Relaxed point defects in InAsO4 (Cmcm)

Each is one defect in a periodic cell, named by the atoms that it adds and removes. Nearby atoms may have rearranged, and its site needn't be the most stable one. Unless it was free, the lattice is the bulk crystal's, which may come from another functional.

As in place of one O atom (As17In16O63, charge +5), loosely relaxed in r2SCAN:
96
Lattice="11.1723 0 0 5.5862 -8.2021 -6.8627 5.5862 8.2021 -6.8627" pbc="T T T"
As 14.061 -1.254 -12.018
As 19.573 -1.022 -12.008
O 12.665 -0.236 -12.017
O 15.433 -0.208 -12.02
O 18.161 -0.056 -12.01
O 9.784 0.158 -11.999
As 10.223 2.078 -11.984
O 19.645 -1.872 -10.577
O 11.176 2.009 -10.606
O 14.066 -2.03 -10.535
O 16.683 2.079 -10.523
In 19.493 -3.983 -10.337
In 16.757 -0.039 -10.319
In 19.329 4.052 -10.261
In 11.525 -0.016 -10.207
O 8.446 1.971 -10.16
O 11.237 -2.057 -10.084
In 14.19 3.904 -10.112
O 16.834 -2.107 -9.976
O 13.835 1.89 -9.97
O 9.8 -3.916 -8.713
O 7.103 0.134 -8.696
As 8.507 1.143 -8.688
O 9.766 4.3 -8.685
O 12.55 -3.936 -8.622
As 11.182 -2.888 -8.641
O 9.905 0.171 -8.63
O 12.588 4.282 -8.644
As 11.177 5.254 -8.627
O 6.996 -3.923 -8.517
O 15.345 -3.892 -8.472
As 16.76 -2.95 -8.545
O 15.467 0.249 -8.535
As 14.02 1.173 -8.452
O 6.966 4.271 -8.529
As 16.77 5.318 -8.509
O 12.712 0.056 -8.412
O 15.39 4.286 -8.435
O 8.345 1.992 -7.25
O 8.228 -6.321 -7.191
O 11.113 -2.101 -7.155
O 16.778 -1.882 -7.159
O 11.252 6.104 -7.199
In 5.807 0.306 -7.054
O 14.011 2.102 -7.073
O 16.821 6.16 -7.073
O 14.011 -6.241 -7.01
In 8.599 -4.314 -7.04
In 13.744 -4.168 -6.891
In 11.184 -0.01 -6.874
In 8.428 4.074 -6.871
In 11.185 8.169 -6.85
In 13.905 4.223 -6.819
O 11.083 -6.118 -6.634
O 8.256 -2.316 -6.573
O 14.014 -2.128 -6.577
O 11.164 2.042 -6.589
O 5.602 2.237 -6.58
O 8.482 6.159 -6.628
O 14.061 6.336 -6.58
O 5.568 -6.187 -6.518
As 5.57 -2.154 -5.181
As 8.503 -1.48 -5.156
O 4.434 -0.618 -5.151
O 6.848 -0.646 -5.164
O 9.729 -0.322 -5.155
O 12.634 -0.162 -5.154
As 11.084 -5.353 -5.145
O 15.067 -4.572 -5.137
O 9.6 -4.429 -5.144
O 12.392 -4.244 -5.146
As 13.886 -1.299 -5.144
As 11.177 2.892 -5.147
As 5.585 3.105 -5.148
O 9.762 3.867 -5.143
O 7.027 4.023 -5.148
O 12.539 3.958 -5.146
O 15.346 4.061 -5.145
O 8.258 -2.305 -3.734
O 13.988 -2.103 -3.695
O 11.181 2.032 -3.711
O 5.614 2.215 -3.73
In 11.176 -0.021 -3.429
In 8.418 4.087 -3.424
In 5.779 0.276 -3.257
O 5.596 -1.901 -3.159
O 2.849 2.099 -3.225
O 11.105 -2.112 -3.142
O 8.362 2.007 -3.057
O 12.699 0.059 -1.888
O 4.285 0.242 -1.76
As 2.84 1.168 -1.848
O 9.9 0.177 -1.673
O 7.097 0.135 -1.625
As 8.499 1.148 -1.625
In 0.335 0.004 -0.093

As in place of one O atom (As17In16O63, charge -1), loosely relaxed in r2SCAN:
96
Lattice="11.1723 0 0 5.5862 -8.2021 -6.8627 5.5862 8.2021 -6.8627" pbc="T T T"
In 16.767 -0.002 -13.72
As 13.978 -1.243 -12.012
As 19.546 -1.207 -12.011
O 9.794 -0.247 -12.012
O 12.579 -0.245 -12.012
O 15.355 -0.21 -12.014
O 18.166 -0.177 -12.012
O 13.955 -2.084 -10.566
O 19.537 -2.041 -10.56
O 11.125 1.949 -10.57
O 16.773 2.054 -10.569
In 11.195 -0.074 -10.3
In 16.764 -0.011 -10.305
In 19.481 4.047 -10.286
O 16.706 -2.1 -10.164
O 11.179 -2.14 -10.05
O 8.362 1.979 -9.982
O 13.969 2.077 -10.007
O 18.126 -3.907 -8.693
As 16.725 -2.918 -8.702
O 12.548 -3.996 -8.604
O 9.746 -3.892 -8.561
O 15.334 -3.934 -8.609
As 11.183 -2.944 -8.584
O 6.988 0.133 -8.586
O 9.813 0.136 -8.576
O 12.595 0.167 -8.584
O 15.385 0.2 -8.595
As 8.4 1.116 -8.56
As 13.979 1.202 -8.594
O 18.131 4.208 -8.559
O 15.327 4.312 -8.603
As 16.764 5.258 -8.582
O 9.742 4.27 -8.544
O 12.532 4.295 -8.465
As 11.133 5.287 -8.454
O 16.732 -1.991 -7.32
O 13.948 -6.227 -7.176
O 8.386 -6.129 -7.154
O 11.286 -2.09 -7.154
O 8.39 1.948 -7.103
O 13.995 2.005 -7.121
O 16.76 6.061 -7.114
O 11.116 6.11 -6.995
In 13.889 -4.159 -6.871
In 8.365 -3.996 -6.88
In 5.603 0.028 -6.878
In 11.212 -0.007 -6.874
In 8.374 4.032 -6.858
In 13.956 4.082 -6.857
In 5.606 8.125 -6.863
O 5.534 -6.255 -6.598
O 11.188 -6.139 -6.588
O 14.04 -2.083 -6.591
O 8.584 -1.743 -6.634
O 5.578 2.105 -6.609
O 11.235 2.081 -6.612
O 8.364 6.112 -6.592
O 13.95 6.162 -6.599
As 5.446 -5.389 -5.153
As 6.565 -3.415 -5.159
O 12.61 -0.236 -5.151
O 6.992 -0.081 -5.152
O 9.767 3.856 -5.152
As 11.14 -5.288 -5.144
O 15.031 -4.655 -5.148
O 9.772 -4.278 -5.144
O 12.496 -4.236 -5.145
As 14.012 -1.237 -5.15
As 8.481 -0.982 -5.148
O 4.235 -0.217 -5.149
O 9.876 0.042 -5.147
As 5.578 2.921 -5.149
As 11.196 2.891 -5.149
O 6.992 3.901 -5.146
O 12.575 3.924 -5.149
O 15.358 3.932 -5.15
O 14.034 -2.079 -3.706
O 8.565 -1.744 -3.66
O 5.573 2.1 -3.693
O 11.233 2.086 -3.684
In 8.352 -3.994 -3.418
In 5.607 0.022 -3.424
In 11.219 -0.004 -3.425
In 8.383 4.037 -3.439
In 13.955 4.081 -3.443
O 2.818 2.005 -3.18
O 8.389 1.952 -3.193
O 11.277 -2.089 -3.149
O 5.551 -1.995 -2.976
O 6.988 0.135 -1.715
O 9.812 0.134 -1.727
O 1.427 0.163 -1.715
O 4.218 0.208 -1.706
As 8.401 1.117 -1.739
As 2.809 1.202 -1.706

As in place of one O atom (As17In16O63, charge +2, atomic moments summing to 0.7 μB), loosely relaxed in r2SCAN:
96
Lattice="11.1723 0 0 5.5862 -8.2021 -6.8627 5.5862 8.2021 -6.8627" pbc="T T T"
In 16.749 -0.014 -13.641
As 13.98 -1.196 -11.974
As 19.532 -1.2 -11.989
O 12.546 -0.212 -12.029
O 20.971 -0.22 -12.045
O 15.335 -0.133 -11.977
O 18.178 -0.134 -11.985
O 11.161 2.101 -10.69
O 16.758 2.17 -10.568
O 13.975 -2.019 -10.521
O 19.542 -2.022 -10.534
In 11.166 0.024 -10.297
In 16.759 0.108 -10.266
O 16.756 -1.98 -10.064
O 13.913 2.007 -10.05
O 11.171 -2.089 -10.035
O 8.421 2.017 -10.049
O 9.767 -3.954 -8.58
O 12.576 -3.955 -8.575
O 15.39 -3.851 -8.569
O 18.125 -3.85 -8.576
As 11.17 -2.93 -8.594
As 16.76 -2.771 -8.602
O 9.787 0.175 -8.599
O 12.548 0.172 -8.598
O 15.367 0.225 -8.571
O 18.145 0.226 -8.572
As 8.396 1.199 -8.586
As 13.941 1.192 -8.584
O 7.023 4.126 -8.608
O 15.314 4.121 -8.613
O 9.773 4.325 -8.574
O 12.56 4.321 -8.576
As 16.753 5.045 -8.624
As 11.168 5.331 -8.546
As 16.693 -5.911 -7.553
O 7.824 -6.086 -7.254
O 14.547 -6.079 -7.278
O 11.174 -2.117 -7.132
O 16.756 -1.985 -7.133
O 8.415 2.011 -7.123
O 13.921 2.007 -7.123
O 16.746 5.769 -7.104
O 11.165 6.136 -7.076
In 8.417 -3.984 -6.875
In 13.915 -3.957 -6.87
In 11.164 -0.017 -6.881
In 5.585 0.09 -6.841
In 8.411 4.079 -6.844
In 13.926 4.075 -6.847
In 5.604 7.759 -6.848
O 11.183 -6.116 -6.608
O 8.343 -1.928 -6.629
O 14.003 -1.906 -6.63
O 5.585 2.154 -6.589
O 8.364 6.168 -6.564
O 13.962 6.164 -6.577
O 11.165 2.045 -6.546
As 5.575 -5.182 -5.224
As 11.172 -5.239 -5.176
O 9.75 -4.271 -5.195
O 12.59 -4.263 -5.191
O 6.999 -4.207 -5.181
O 15.328 -4.197 -5.177
O 12.555 -0.184 -5.153
As 8.345 -1.15 -5.144
As 13.992 -1.132 -5.142
O 9.78 -0.196 -5.149
O 4.199 -0.109 -5.105
O 6.966 -0.124 -5.105
As 11.168 2.846 -5.081
As 5.584 2.972 -5.13
O 7 3.95 -5.128
O 9.778 3.872 -5.088
O 12.559 3.867 -5.089
O 15.336 3.944 -5.129
O 8.372 -2.03 -3.719
O 13.964 -2.015 -3.72
O 5.586 2.151 -3.665
O 11.163 1.968 -3.638
In 11.175 -0.168 -3.494
In 2.818 -4.1 -3.437
In 8.343 -4.112 -3.442
In 5.576 0.091 -3.389
In 2.795 4.088 -3.435
In 8.369 4.091 -3.435
O 11.171 -2.237 -3.157
O 2.751 1.987 -3.171
O 8.411 1.987 -3.178
O 5.581 -1.959 -3.088
O 9.764 -0.009 -1.761
O 12.573 -0.002 -1.754
As 8.464 1.117 -1.764
As 2.7 1.135 -1.745
O 4.18 0.306 -1.593
O 6.984 0.306 -1.59

As in place of one In atom (As17In15O64, charge +2), loosely relaxed in r2SCAN:
96
Lattice="11.1723 0 0 5.5862 -8.2021 -6.8627 5.5862 8.2021 -6.8627" pbc="T T T"
O 12.444 -0.218 -12.293
O 21.074 -0.217 -12.294
As 13.944 -1.223 -12.161
As 19.575 -1.224 -12.165
O 15.303 -0.177 -12.074
O 18.215 -0.18 -12.079
O 13.841 -1.984 -10.682
O 19.678 -1.985 -10.686
O 11.176 1.944 -10.59
O 16.762 2.053 -10.594
In 11.174 -0.095 -10.315
In 16.762 -0.01 -10.326
O 11.174 -2.138 -10.089
O 16.762 -2.085 -10.076
O 8.375 2.03 -10.035
O 13.974 2.029 -10.035
O 6.998 -3.887 -8.588
O 9.765 -3.924 -8.602
O 12.579 -3.926 -8.601
O 15.348 -3.886 -8.591
As 11.172 -2.929 -8.608
As 16.759 -2.89 -8.602
O 9.787 0.149 -8.615
O 12.56 0.149 -8.616
O 15.372 0.15 -8.614
O 18.147 0.152 -8.613
As 8.379 1.146 -8.61
As 13.968 1.144 -8.61
O 9.777 4.257 -8.593
O 12.567 4.254 -8.595
As 11.173 5.275 -8.569
As 16.758 5.402 -8.576
O 6.965 4.402 -8.521
O 15.379 4.403 -8.521
O 11.173 -2.079 -7.168
O 16.759 -2.068 -7.145
O 8.379 1.963 -7.148
O 13.966 1.962 -7.147
O 11.176 6.113 -7.119
O 16.763 6.412 -7.137
O 8.376 -6.118 -7.014
O 13.971 -6.118 -7.016
In 8.406 -4.022 -6.865
In 13.939 -4.021 -6.867
In 11.172 0 -6.866
In 16.757 -0.002 -6.866
In 8.407 4.016 -6.864
In 13.938 4.014 -6.865
O 8.381 6.114 -6.716
O 13.974 6.112 -6.72
O 5.587 -6.413 -6.598
O 11.175 -6.117 -6.612
O 8.378 -1.968 -6.584
O 13.967 -1.968 -6.584
O 5.585 2.065 -6.589
O 11.173 2.079 -6.563
As 5.587 -5.408 -5.155
As 11.174 -5.278 -5.162
O 6.965 -4.407 -5.21
O 15.38 -4.408 -5.209
O 9.779 -4.26 -5.137
O 12.569 -4.259 -5.137
As 8.376 -1.15 -5.122
As 13.965 -1.15 -5.122
O 4.196 -0.156 -5.119
O 6.973 -0.155 -5.119
O 9.783 -0.153 -5.117
O 12.557 -0.154 -5.117
As 5.586 2.885 -5.131
As 11.172 2.926 -5.122
O 6.997 3.883 -5.142
O 9.766 3.922 -5.128
O 12.579 3.923 -5.128
O 15.347 3.882 -5.143
O 8.372 -2.033 -3.697
O 13.971 -2.034 -3.697
O 5.585 2.08 -3.658
O 11.171 2.132 -3.643
In 8.379 -4.103 -3.434
In 13.966 -4.103 -3.434
In 5.584 0.006 -3.407
In 11.169 0.089 -3.418
In 8.378 4.1 -3.434
In 13.966 4.102 -3.434
O 5.585 -2.057 -3.137
O 11.171 -1.952 -3.143
O 8.5 1.981 -3.05
O 2.671 1.985 -3.049
O 4.128 0.175 -1.657
O 7.04 0.175 -1.657
As 2.769 1.222 -1.57
As 8.4 1.22 -1.571
O 1.27 0.217 -1.444
O 9.9 0.213 -1.441
In 5.583 -0.002 -0.004
As 11.172 0 -0.005

As in place of one In atom (As17In15O64, charge +1, atomic moments summing to 0.9 μB), loosely relaxed in r2SCAN:
96
Lattice="11.1723 0 0 5.5862 -8.2021 -6.8627 5.5862 8.2021 -6.8627" pbc="T T T"
O 12.502 -0.213 -12.162
O 21.018 -0.214 -12.166
As 13.958 -1.211 -12.092
As 19.562 -1.212 -12.096
O 15.338 -0.183 -12.042
O 18.182 -0.184 -12.047
O 13.905 -2.008 -10.623
O 19.616 -2.006 -10.626
O 11.173 2.009 -10.578
O 16.761 2.064 -10.577
In 11.173 -0.049 -10.317
In 16.762 -0.008 -10.314
O 11.174 -2.108 -10.067
O 16.763 -2.085 -10.053
O 8.375 2.025 -10.034
O 13.973 2.024 -10.035
O 6.994 -3.903 -8.581
O 9.769 -3.919 -8.595
O 12.576 -3.92 -8.595
O 15.353 -3.904 -8.583
As 11.173 -2.92 -8.602
As 16.76 -2.904 -8.59
O 9.786 0.161 -8.604
O 12.561 0.16 -8.606
O 15.37 0.159 -8.6
O 18.149 0.161 -8.599
As 8.38 1.158 -8.601
As 13.968 1.157 -8.602
O 9.775 4.265 -8.592
O 12.568 4.264 -8.593
As 11.172 5.279 -8.58
As 16.758 5.353 -8.577
O 6.976 4.35 -8.545
O 15.367 4.352 -8.546
O 11.173 -2.079 -7.155
O 8.387 -6.136 -7.072
O 13.957 -6.136 -7.072
O 16.759 -2.074 -7.137
O 8.381 1.986 -7.144
O 13.965 1.983 -7.145
O 11.173 6.118 -7.131
O 16.762 6.305 -7.142
In 8.401 -4.052 -6.865
In 13.945 -4.052 -6.867
In 11.173 -0.003 -6.865
In 16.758 -0.003 -6.865
In 13.944 4.047 -6.867
In 8.399 4.05 -6.866
O 8.39 6.135 -6.658
O 13.96 6.132 -6.661
O 5.585 -6.309 -6.591
O 11.173 -6.122 -6.601
O 8.381 -1.988 -6.589
O 13.966 -1.988 -6.589
O 5.586 2.068 -6.594
O 11.174 2.073 -6.578
As 5.586 -5.356 -5.156
As 11.173 -5.283 -5.153
O 6.977 -4.355 -5.186
O 15.368 -4.354 -5.187
O 15.35 3.898 -5.151
O 9.776 -4.269 -5.139
O 12.57 -4.269 -5.14
As 8.378 -1.163 -5.13
As 13.965 -1.163 -5.131
O 4.196 -0.165 -5.131
O 6.975 -0.166 -5.131
O 9.784 -0.165 -5.126
O 12.559 -0.166 -5.127
As 5.585 2.9 -5.142
As 11.172 2.915 -5.132
O 6.991 3.901 -5.15
O 9.769 3.915 -5.138
O 12.575 3.917 -5.138
O 8.374 -2.03 -3.697
O 13.971 -2.031 -3.698
O 5.585 2.081 -3.679
O 11.171 2.104 -3.666
In 8.379 -4.104 -3.434
In 13.965 -4.104 -3.435
In 5.585 0.005 -3.416
In 11.171 0.045 -3.415
In 8.379 4.098 -3.435
In 13.965 4.101 -3.434
O 5.586 -2.067 -3.155
O 11.172 -2.012 -3.155
O 2.73 2.006 -3.107
O 8.441 2.003 -3.108
O 4.162 0.181 -1.687
O 7.007 0.181 -1.688
O 1.326 0.213 -1.569
O 9.842 0.209 -1.568
As 2.782 1.21 -1.638
As 8.387 1.208 -1.638
In 5.584 -0.002 -0.003
As 11.173 -0.001 -0.003

In in place of one O atom (As16In17O63, charge +1), loosely relaxed in r2SCAN:
96
Lattice="11.1723 0 0 5.5862 -8.2021 -6.8627 5.5862 8.2021 -6.8627" pbc="T T T"
In 16.754 -0.006 -13.659
As 13.956 -1.168 -11.963
As 19.555 -1.168 -11.963
O 9.8 -0.175 -12.011
O 12.541 -0.175 -12.012
O 15.346 -0.144 -11.97
O 18.164 -0.146 -11.972
O 13.974 -2.001 -10.508
O 19.538 -2.001 -10.508
O 16.758 2.13 -10.508
O 11.171 2.215 -10.483
In 8.44 -4.083 -10.269
In 13.896 -4.082 -10.271
In 11.171 0.123 -10.277
In 16.755 0.073 -10.26
In 8.464 4.094 -10.272
In 13.895 4.099 -10.272
O 11.17 -2.006 -9.979
O 16.758 -2.021 -10.04
O 8.386 2.008 -10.009
O 13.959 2.009 -10.012
As 11.17 -2.869 -8.551
As 16.756 -2.785 -8.57
O 9.779 0.187 -8.556
O 12.561 0.191 -8.557
As 13.959 1.2 -8.55
O 7.023 4.18 -8.576
O 15.327 4.183 -8.573
As 16.762 5.122 -8.594
O 15.446 -3.956 -8.542
O 18.064 -3.96 -8.54
O 9.769 -3.9 -8.545
O 12.569 -3.901 -8.545
O 6.972 0.201 -8.549
O 15.366 0.2 -8.548
As 8.382 1.196 -8.549
O 9.776 4.297 -8.51
O 12.577 4.3 -8.511
As 11.176 5.297 -8.511
In 16.751 -5.867 -8.093
O 8.119 -6.155 -7.27
O 14.221 -6.157 -7.269
O 11.17 -2.084 -7.077
O 16.759 -2 -7.113
O 8.391 2.014 -7.087
O 13.949 2.017 -7.088
O 16.761 5.944 -7.128
O 11.175 6.13 -7.059
In 11.17 0.011 -6.87
In 16.752 7.988 -6.911
In 8.446 -4.086 -6.787
In 13.899 -4.087 -6.788
In 5.583 0.089 -6.844
In 8.386 4.094 -6.823
In 13.958 4.096 -6.821
O 11.175 -6.12 -6.556
O 8.359 -2 -6.633
O 13.989 -2.003 -6.629
O 5.582 2.157 -6.598
O 11.171 2.072 -6.493
O 8.377 6.174 -6.537
O 13.971 6.178 -6.539
As 5.594 -5.303 -5.201
As 8.36 -1.189 -5.166
As 13.982 -1.194 -5.162
O 9.774 -0.194 -5.17
O 12.565 -0.205 -5.167
As 11.175 -5.268 -5.108
O 9.779 -4.273 -5.119
O 12.577 -4.28 -5.116
O 7.024 -4.219 -5.118
O 15.331 -4.224 -5.123
O 4.193 -0.165 -5.14
O 6.972 -0.166 -5.144
As 5.583 2.945 -5.123
O 4.188 3.954 -5.113
O 6.979 3.952 -5.115
As 11.169 2.902 -5.048
O 9.767 3.898 -5.045
O 12.571 3.899 -5.043
O 8.387 -2.017 -3.716
O 13.969 -2.022 -3.712
O 5.585 2.073 -3.696
O 11.171 2.001 -3.592
In 11.166 -0.201 -3.507
In 5.582 -0.018 -3.44
O 11.175 -2.253 -3.185
O 2.802 2.024 -3.201
O 8.37 2.027 -3.197
O 5.59 -2.075 -3.1
O 9.657 -0.015 -1.888
O 12.674 -0.007 -1.884
As 2.81 1.109 -1.801
As 8.356 1.108 -1.799
O 4.252 0.218 -1.677
O 6.911 0.221 -1.676

In in place of one O atom (As16In17O63, charge +3), loosely relaxed in r2SCAN:
96
Lattice="11.1723 0 0 5.5862 -8.2021 -6.8627 5.5862 8.2021 -6.8627" pbc="T T T"
In 16.755 -0.035 -13.633
As 13.978 -1.204 -11.978
As 19.534 -1.205 -11.974
O 12.543 -0.216 -12.044
O 15.342 -0.162 -11.98
O 18.17 -0.162 -11.983
O 20.968 -0.214 -12.042
O 11.173 2.12 -10.845
O 13.977 -2.015 -10.517
O 19.536 -2.015 -10.513
O 16.76 2.122 -10.541
In 8.449 -4.098 -10.291
In 13.89 -4.097 -10.293
In 11.172 0.115 -10.281
In 16.757 0.076 -10.256
In 13.844 4.046 -10.336
O 16.758 -2.025 -10.063
O 11.172 -2.007 -10.043
O 8.456 1.973 -10.045
O 13.893 1.967 -10.046
O 15.304 4.087 -8.667
O 18.211 4.086 -8.669
O 15.46 -3.978 -8.561
O 18.055 -3.979 -8.561
O 9.778 -3.886 -8.589
O 12.567 -3.883 -8.587
As 11.171 -2.848 -8.604
As 16.757 -2.778 -8.59
O 6.978 0.199 -8.564
O 9.806 0.187 -8.563
O 12.537 0.185 -8.563
O 15.365 0.198 -8.56
As 8.396 1.183 -8.569
As 13.948 1.181 -8.567
As 16.758 4.976 -8.642
O 9.781 4.281 -8.545
O 12.567 4.282 -8.547
As 11.174 5.291 -8.518
In 16.757 -5.81 -8.188
O 8.129 -6.03 -7.169
O 14.216 -6.03 -7.167
O 11.169 -2.098 -7.109
O 16.757 -2.01 -7.124
O 8.409 1.997 -7.103
O 13.929 1.996 -7.103
O 16.757 5.639 -7.086
O 11.174 6.106 -7.054
In 8.374 4.065 -6.856
In 13.967 4.064 -6.854
In 8.515 -3.96 -6.828
In 13.832 -3.958 -6.827
In 11.172 -0.009 -6.846
In 5.587 0.081 -6.843
In 5.58 7.614 -6.763
O 11.174 -6.135 -6.585
O 8.367 -1.902 -6.629
O 13.977 -1.903 -6.622
O 5.583 2.144 -6.593
O 8.326 6.157 -6.568
O 14.019 6.153 -6.563
O 11.168 2.034 -6.412
As 5.588 -5.251 -5.451
O 6.996 -4.229 -5.267
O 15.355 -4.223 -5.268
As 11.175 -5.272 -5.138
O 9.78 -4.267 -5.132
O 12.569 -4.266 -5.13
As 8.356 -1.156 -5.125
As 13.988 -1.153 -5.119
O 9.782 -0.176 -5.094
O 12.559 -0.178 -5.093
O 4.2 -0.136 -5.103
O 6.971 -0.137 -5.106
As 5.583 2.924 -5.114
O 4.177 3.918 -5.115
O 6.989 3.919 -5.117
As 11.169 2.921 -5.011
O 9.762 3.896 -5.037
O 12.575 3.896 -5.035
O 8.379 -2.053 -3.715
O 13.964 -2.045 -3.703
O 5.584 2.086 -3.658
In 2.92 -4.151 -3.472
In 11.169 -0.161 -3.465
O 11.17 2.045 -3.512
In 5.586 0.005 -3.414
O 11.169 -2.165 -3.064
O 5.585 -2.038 -3.084
O 2.768 2.007 -3.114
O 8.403 2.009 -3.112
As 2.826 1.202 -1.655
As 8.343 1.203 -1.653
O 4.169 0.175 -1.611
O 6.998 0.178 -1.61
O 9.913 0.362 -1.59
O 12.427 0.361 -1.589

In in place of one O atom (As16In17O63, charge +2, atomic moments summing to 0.8 μB), loosely relaxed in r2SCAN:
96
Lattice="11.1723 0 0 5.5862 -8.2021 -6.8627 5.5862 8.2021 -6.8627" pbc="T T T"
In 16.753 -0.029 -13.646
As 13.971 -1.184 -11.967
As 19.541 -1.185 -11.964
O 9.797 -0.191 -12.022
O 12.543 -0.192 -12.022
O 15.347 -0.153 -11.974
O 18.166 -0.154 -11.978
O 11.174 2.176 -10.658
O 13.975 -2.013 -10.515
O 19.538 -2.011 -10.511
O 16.762 2.132 -10.536
In 8.451 -4.1 -10.289
In 13.886 -4.099 -10.291
In 11.171 0.13 -10.27
In 16.758 0.088 -10.254
In 8.489 4.06 -10.311
In 13.864 4.062 -10.312
O 16.759 -2.007 -10.06
O 11.169 -1.995 -10.017
O 8.426 1.979 -10.026
O 13.925 1.977 -10.032
O 15.445 -3.953 -8.572
O 18.067 -3.957 -8.57
O 9.777 -3.886 -8.576
O 12.568 -3.882 -8.574
As 11.171 -2.849 -8.585
As 16.757 -2.778 -8.594
O 9.795 0.19 -8.55
O 12.548 0.19 -8.553
As 8.388 1.19 -8.55
As 13.955 1.189 -8.556
O 7.035 4.116 -8.642
O 15.311 4.124 -8.639
As 16.761 5.026 -8.63
O 6.975 0.201 -8.55
O 15.369 0.2 -8.549
O 9.778 4.286 -8.533
O 12.571 4.289 -8.536
As 11.174 5.293 -8.52
In 16.751 -5.824 -8.184
O 8.155 -6.091 -7.199
O 14.193 -6.091 -7.202
O 11.169 -2.092 -7.094
O 16.756 -2.014 -7.124
O 8.402 2.016 -7.093
O 13.936 2.015 -7.099
O 16.764 5.74 -7.099
O 11.175 6.104 -7.054
In 11.172 -0.002 -6.85
In 8.486 -4.014 -6.818
In 13.865 -4.012 -6.819
In 5.585 0.068 -6.833
In 8.379 4.091 -6.848
In 13.962 4.089 -6.847
In 5.581 7.744 -6.807
O 11.175 -6.131 -6.582
O 8.364 -1.944 -6.625
O 13.98 -1.944 -6.622
O 5.582 2.134 -6.598
O 8.345 6.179 -6.558
O 14.005 6.174 -6.553
O 11.169 2.048 -6.444
As 5.59 -5.271 -5.324
O 7.011 -4.221 -5.199
O 15.345 -4.216 -5.199
As 11.176 -5.271 -5.138
O 9.783 -4.267 -5.133
O 12.573 -4.272 -5.132
As 8.358 -1.173 -5.135
As 13.984 -1.174 -5.131
O 4.196 -0.152 -5.113
O 6.97 -0.155 -5.114
O 9.776 -0.182 -5.122
O 12.561 -0.19 -5.117
As 5.582 2.925 -5.128
O 4.182 3.928 -5.124
O 6.982 3.929 -5.127
As 11.169 2.926 -5.035
O 9.761 3.908 -5.049
O 12.577 3.908 -5.048
O 8.389 -2.038 -3.705
O 13.965 -2.04 -3.701
O 5.583 2.086 -3.676
O 11.168 2.038 -3.553
In 11.165 -0.177 -3.483
In 5.582 0.001 -3.418
O 11.175 -2.201 -3.119
O 5.587 -2.052 -3.093
O 2.79 2.002 -3.149
O 8.377 2.005 -3.15
O 9.821 0.207 -1.705
O 12.509 0.213 -1.697
As 2.819 1.156 -1.708
As 8.344 1.157 -1.71
O 4.2 0.173 -1.638
O 6.958 0.18 -1.638

In in place of one As atom (As15In17O64, charge -2), loosely relaxed in r2SCAN:
96
Lattice="11.1723 0 0 5.5862 -8.2021 -6.8627 5.5862 8.2021 -6.8627" pbc="T T T"
As 13.962 -1.191 -12.009
As 19.556 -1.191 -12.013
O 9.776 -0.2 -12.012
O 12.57 -0.201 -12.01
O 15.374 -0.201 -12.01
O 18.145 -0.201 -12.012
O 13.972 -2.039 -10.563
O 19.546 -2.038 -10.568
O 16.757 2.053 -10.567
In 8.384 -4.105 -10.282
In 13.966 -4.107 -10.281
In 16.761 -0.002 -10.283
In 11.173 0.004 -10.249
O 11.167 1.993 -10.199
O 11.173 -2.074 -10.003
O 16.759 -2.078 -10.032
O 8.326 2.016 -9.995
O 14.014 2.016 -9.994
O 7.001 -3.901 -8.594
O 9.77 -3.918 -8.563
O 12.578 -3.917 -8.562
O 15.35 -3.905 -8.595
As 11.174 -2.917 -8.554
As 16.761 -2.923 -8.584
O 15.383 0.179 -8.559
O 18.136 0.179 -8.559
As 8.384 1.169 -8.559
As 13.963 1.168 -8.558
O 9.758 4.301 -8.561
O 12.582 4.297 -8.562
O 15.353 4.286 -8.595
O 18.162 4.284 -8.594
As 11.171 5.279 -8.574
As 16.758 5.286 -8.602
O 9.723 0.1 -8.501
O 12.624 0.098 -8.501
O 8.434 -6.187 -7.161
O 13.919 -6.187 -7.162
O 16.759 6.129 -7.154
O 11.172 -2.089 -7.105
O 16.76 -2.084 -7.139
O 8.374 2.023 -7.114
O 13.971 2.022 -7.113
O 11.173 6.125 -7.126
O 16.764 -6.208 -6.959
In 5.588 -0.015 -6.855
In 11.174 -0.003 -6.852
In 8.374 4.094 -6.875
In 13.967 4.094 -6.875
In 8.354 -4.088 -6.825
In 13.99 -4.087 -6.827
O 11.176 -6.149 -6.59
O 8.431 -1.959 -6.623
O 13.913 -1.956 -6.627
O 5.588 2.075 -6.592
O 11.174 2.088 -6.598
O 8.387 6.161 -6.589
O 13.96 6.162 -6.594
In 5.586 -5.386 -5.147
As 11.173 -5.297 -5.147
O 9.812 -4.275 -5.148
O 12.534 -4.275 -5.145
O 7.164 -4.083 -5.146
O 15.181 -4.082 -5.148
As 8.392 -1.18 -5.146
As 13.953 -1.179 -5.148
O 4.198 -0.182 -5.147
O 6.976 -0.181 -5.148
O 9.782 -0.143 -5.147
O 12.564 -0.142 -5.148
As 5.586 2.914 -5.147
As 11.173 2.917 -5.146
O 6.985 3.92 -5.145
O 9.769 3.919 -5.148
O 12.576 3.919 -5.146
O 15.36 3.921 -5.148
O 8.431 -1.955 -3.667
O 13.913 -1.958 -3.671
O 5.584 2.075 -3.702
O 11.171 2.088 -3.694
In 8.354 -4.086 -3.469
In 13.991 -4.087 -3.468
In 5.587 -0.016 -3.44
In 11.173 -0.003 -3.443
O 5.586 -2.085 -3.156
O 11.173 -2.09 -3.19
O 2.798 2.026 -3.18
O 8.373 2.024 -3.181
O 9.722 0.098 -1.795
O 12.623 0.101 -1.794
O 4.21 0.18 -1.738
O 6.963 0.18 -1.737
As 2.791 1.17 -1.736
As 8.383 1.169 -1.737
In 5.585 -0.001 -0.013
In 11.173 0.005 -0.048
